Relaxed crystal structures

CsCuBrCl2 (I4/mcm), relaxed in r2SCAN+rVV10:
{"group": "I4/mcm", "cell": {"a": 7.349, "c": 9.995}, "sites": [["Cs", "4a", 0, 0, 0.25], ["Cu", "4d", 0, 0.5, 0], ["Br", "4b", 0, 0.5, 0.25], ["Cl", "8h", 0.2109, 0.7109, 0]]}

CsCuCl3 (I4/mcm), relaxed in r2SCAN+rVV10:
{"group": "I4/mcm", "cell": {"a": 7.281, "c": 9.507}, "sites": [["Cs", "4a", 0, 0, 0.25], ["Cu", "4d", 0, 0.5, 0], ["Cl", "4b", 0, 0.5, 0.25], ["Cl", "8h", 0.2139, 0.7139, 0]]}

CsCuBr3 (I4/mcm), relaxed in r2SCAN+rVV10:
{"group": "I4/mcm", "cell": {"a": 7.652, "c": 10.069}, "sites": [["Cs", "4a", 0, 0, 0.25], ["Cu", "4d", 0, 0.5, 0], ["Br", "4b", 0, 0.5, 0.25], ["Br", "8h", 0.2166, 0.7166, 0]]}

CsCuCl3 (I4/mmm), relaxed in r2SCAN+rVV10:
{"group": "I4/mmm", "cell": {"a": 6.942, "c": 10.43}, "sites": [["Cs", "4d", 0, 0.5, 0.25], ["Cu", "2a", 0, 0, 0], ["Cu", "2b", 0, 0, 0.5], ["Cl", "8h", 0.2289, 0.2289, 0], ["Cl", "4e", 0, 0, 0.2904]]}

CsCuCl3 (Pm-3m), relaxed in r2SCAN+rVV10:
{"group": "Pm-3m", "cell": {"a": 4.89}, "sites": [["Cs", "1a", 0, 0, 0], ["Cu", "1b", 0.5, 0.5, 0.5], ["Cl", "3c", 0, 0.5, 0.5]]}

CuCl2 (I-42d), relaxed in r2SCAN+rVV10:
{"group": "I-42d", "cell": {"a": 6.253, "c": 7.032}, "sites": [["Cu", "4a", 0, 0, 0], ["Cl", "8d", 0.2156, 0.25, 0.125]]}

Cs2CuBr2Cl2 (I4/mmm), relaxed in r2SCAN+rVV10:
{"group": "I4/mmm", "cell": {"a": 5.117, "c": 16.812}, "sites": [["Cs", "4e", 0, 0, 0.3627], ["Cu", "2a", 0, 0, 0], ["Br", "4e", 0, 0, 0.147], ["Cl", "4c", 0, 0.5, 0]]}

Cu3Cl4 (I-42m), relaxed in r2SCAN+rVV10:
{"group": "I-42m", "cell": {"a": 5.213, "c": 10.443}, "sites": [["Cu", "2a", 0, 0, 0], ["Cu", "4d", 0, 0.5, 0.25], ["Cl", "8i", 0.2561, 0.2561, 0.1218]]}

Cu2Cl3 (Imm2), relaxed in r2SCAN+rVV10:
{"group": "Imm2", "cell": {"a": 3.664, "b": 10.991, "c": 5.226}, "sites": [["Cu", "4d", 0, 0.3434, 0], ["Cl", "2b", 0, 0.5, 0.2635], ["Cl", "4d", 0, 0.1676, 0.242]]}

Cu2Cl3 (Imm2), relaxed in r2SCAN:
{"group": "Imm2", "cell": {"a": 3.712, "b": 11.224, "c": 5.324}, "sites": [["Cu", "4d", 0, 0.3419, 0], ["Cl", "2b", 0, 0.5, 0.2478], ["Cl", "4d", 0, 0.1731, 0.2513]]}
